Relaxed crystal structures

Ge20Si3 (Pm-3n), relaxed in r2SCAN:
{"group": "Pm-3n", "cell": {"a": 10.516}, "sites": [["Si", "6c", 0.25, 0, 0.5], ["Ge", "16i", 0.1836, 0.1836, 0.1836], ["Ge", "24k", 0, 0.311, 0.118]]}

Hg3Ge20Si3 (Pm-3n), relaxed in r2SCAN:
{"group": "Pm-3n", "cell": {"a": 10.561}, "sites": [["Hg", "6d", 0.25, 0.5, 0], ["Si", "6c", 0.25, 0, 0.5], ["Ge", "16i", 0.1837, 0.1837, 0.1837], ["Ge", "24k", 0, 0.3104, 0.1183]]}

Ge31As12 (R32), relaxed in r2SCAN:
{"group": "R32", "cell": {"a": 14.787, "c": 18.132}, "sites": [["Ge", "9e", 0.253, 0, 0.5], ["Ge", "6c", 0, 0, 0.0705], ["Ge", "6c", 0, 0, 0.4341], ["Ge", "18f", 0.1281, 0.2421, 0.8094], ["Ge", "18f", 0.2432, 0.1296, 0.6882], ["Ge", "18f", 0.9391, 0.1768, 0.8118], ["Ge", "18f", 0.1418, 0.9775, 0.61], ["As", "18f", 0.8532, 0.0303, 0.8979], ["As", "18f", 0.0724, 0.8118, 0.68]]}

GeAs (C2/c), relaxed in r2SCAN:
{"group": "C2/c", "cell": {"a": 17.197, "b": 14.478, "c": 15.596, "beta": 95.82}, "sites": [["Ge", "8f", 0.3733, 0.4791, 0.0197], ["Ge", "8f", 0.5395, 0.6458, 0.0181], ["Ge", "8f", 0.7066, 0.8124, 0.0193], ["Ge", "8f", 0.6903, 0.0448, 0.0859], ["Ge", "8f", 0.8562, 0.2112, 0.0842], ["Ge", "8f", 0.0233, 0.3779, 0.0848], ["Ge", "8f", 0.6777, 0.041, 0.9276], ["Ge", "8f", 0.8439, 0.208, 0.9261], ["Ge", "8f", 0.0108, 0.3746, 0.9267], ["As", "8f", 0.7828, 0.9182, 0.1184], ["As", "8f", 0.9494, 0.0858, 0.1177], ["As", "8f", 0.1157, 0.2513, 0.1173], ["As", "8f", 0.3107, 0.5482, 0.8839], ["As", "8f", 0.477, 0.7157, 0.8828], ["As", "8f", 0.6441, 0.8821, 0.8838], ["As", "8f", 0.2411, 0.6841, 0.1613], ["As", "8f", 0.4068, 0.8505, 0.1591], ["As", "8f", 0.5737, 0.0171, 0.1604]]}

GeAs (R-3), relaxed in r2SCAN:
{"group": "R-3", "cell": {"a": 32.092, "c": 3.755}, "sites": [["Ge", "18f", 0.1969, 0.0529, 0.2334], ["Ge", "18f", 0.1873, 0.124, 0.2235], ["Ge", "18f", 0.29, 0.1518, 0.6986], ["As", "18f", 0.1168, 0.9812, 0.2732], ["As", "18f", 0.2708, 0.1891, 0.2017], ["As", "18f", 0.2502, 0.0623, 0.7287]]}

GeAs (P63/m), relaxed in r2SCAN:
{"group": "P6_3/m", "cell": {"a": 29.476, "c": 3.761}, "sites": [["Ge", "6h", 0.1523, 0.9364, 0.25], ["Ge", "6h", 0.1935, 0.0321, 0.25], ["Ge", "6h", 0.273, 0.9993, 0.75], ["Ge", "6h", 0.3446, 0.9799, 0.75], ["Ge", "6h", 0.4238, 0.9451, 0.25], ["Ge", "6h", 0.4658, 0.041, 0.25], ["As", "6h", 0.0571, 0.8991, 0.25], ["As", "6h", 0.2863, 0.0588, 0.25], ["As", "6h", 0.1902, 0.9131, 0.75], ["As", "6h", 0.3317, 0.9208, 0.25], ["As", "6h", 0.4281, 0.0644, 0.75], ["As", "6h", 0.4391, 0.9012, 0.75]]}

GeAs (R-3), relaxed in r2SCAN:
{"group": "R-3", "cell": {"a": 45.627, "c": 3.76}, "sites": [["Ge", "18f", 0.1379, 0.035, 0.2402], ["Ge", "18f", 0.1321, 0.0855, 0.2344], ["Ge", "18f", 0.204, 0.1039, 0.7199], ["Ge", "18f", 0.2649, 0.1242, 0.6827], ["Ge", "18f", 0.3358, 0.1415, 0.169], ["As", "18f", 0.0811, 0.9851, 0.2636], ["As", "18f", 0.1911, 0.1306, 0.2217], ["As", "18f", 0.1751, 0.0409, 0.7375], ["As", "18f", 0.2768, 0.0967, 0.1808], ["As", "18f", 0.2946, 0.1876, 0.6663]]}

GeAs (P63/m), relaxed in r2SCAN:
{"group": "P6_3/m", "cell": {"a": 29.111, "c": 3.759}, "sites": [["Ge", "6h", 0.1793, 0.9723, 0.25], ["Ge", "6h", 0.2057, 0.0664, 0.25], ["Ge", "6h", 0.2996, 0.0522, 0.75], ["Ge", "6h", 0.384, 0.0515, 0.75], ["Ge", "6h", 0.4931, 0.0651, 0.25], ["Ge", "6h", 0.4243, 0.9711, 0.25], ["As", "6h", 0.0822, 0.9202, 0.25], ["As", "6h", 0.3021, 0.1082, 0.25], ["As", "6h", 0.2253, 0.9585, 0.75], ["As", "6h", 0.4381, 0.1064, 0.25], ["As", "6h", 0.3649, 0.9584, 0.75], ["As", "6h", 0.5551, 0.1008, 0.75]]}

GeAs (P-1), relaxed in r2SCAN:
{"group": "P-1", "cell": {"a": 26.242, "b": 26.76, "c": 3.759, "alpha": 87.29, "beta": 87.31, "gamma": 120.9}, "sites": [["Ge", "2i", 0.1849, 0.9444, 0.1979], ["Ge", "2i", 0.2183, 0.0485, 0.1466], ["Ge", "2i", 0.3211, 0.0304, 0.6047], ["Ge", "2i", 0.4159, 0.0317, 0.5329], ["Ge", "2i", 0.537, 0.0515, 0.9726], ["Ge", "2i", 0.2332, 0.1763, 0.6238], ["Ge", "2i", 0.169, 0.218, 0.6366], ["Ge", "2i", 0.2959, 0.311, 0.0781], ["Ge", "2i", 0.4, 0.3913, 0.0536], ["Ge", "2i", 0.5281, 0.4757, 0.4967], ["Ge", "2i", 0.0574, 0.2395, 0.1412], ["Ge", "2i", 0.9487, 0.1763, 0.1923], ["Ge", "2i", 0.9847, 0.3007, 0.6243], ["Ge", "2i", 0.0089, 0.4025, 0.5457], ["Ge", "2i", 0.0538, 0.5281, 0.9752], ["As", "2i", 0.0759, 0.8905, 0.2752], ["As", "2i", 0.3261, 0.0926, 0.0841], ["As", "2i", 0.2347, 0.9278, 0.6844], ["As", "2i", 0.4755, 0.0951, 0.9898], ["As", "2i", 0.3952, 0.9291, 0.5581], ["As", "2i", 0.1726, 0.0693, 0.6565], ["As", "2i", 0.2421, 0.3226, 0.59], ["As", "2i", 0.3026, 0.2215, 0.0886], ["As", "2i", 0.4495, 0.3732, 0.5453], ["As", "2i", 0.4021, 0.486, 0.0372], ["As", "2i", 0.1, 0.1768, 0.1711], ["As", "2i", 0.9171, 0.2476, 0.1662], ["As", "2i", 0.0833, 0.3076, 0.6072], ["As", "2i", 0.0784, 0.4519, 0.0044], ["As", "2i", 0.9139, 0.4034, 0.5604]]}

GeAs (C2/m), relaxed in HSEsol:
{"group": "C2/m", "cell": {"a": 15.919, "b": 3.756, "c": 9.566, "beta": 103.07}, "sites": [["Ge", "4i", 0.0678, 0, 0.0908], ["Ge", "4i", 0.2578, 0, 0.7114], ["Ge", "4i", 0.3709, 0, 0.5781], ["As", "4i", 0.0344, 0, 0.3303], ["As", "4i", 0.3421, 0, 0.3174], ["As", "4i", 0.3437, 0, 0.9558]]}

GeAs (C2/m), relaxed in r2SCAN:
{"group": "C2/m", "cell": {"a": 16.65, "b": 3.782, "c": 9.879, "beta": 105.9}, "sites": [["Ge", "4i", 0.0671, 0, 0.0912], ["Ge", "4i", 0.2611, 0, 0.7081], ["Ge", "4i", 0.369, 0, 0.5815], ["As", "4i", 0.0379, 0, 0.3247], ["As", "4i", 0.3364, 0, 0.3241], ["As", "4i", 0.348, 0, 0.9515]]}
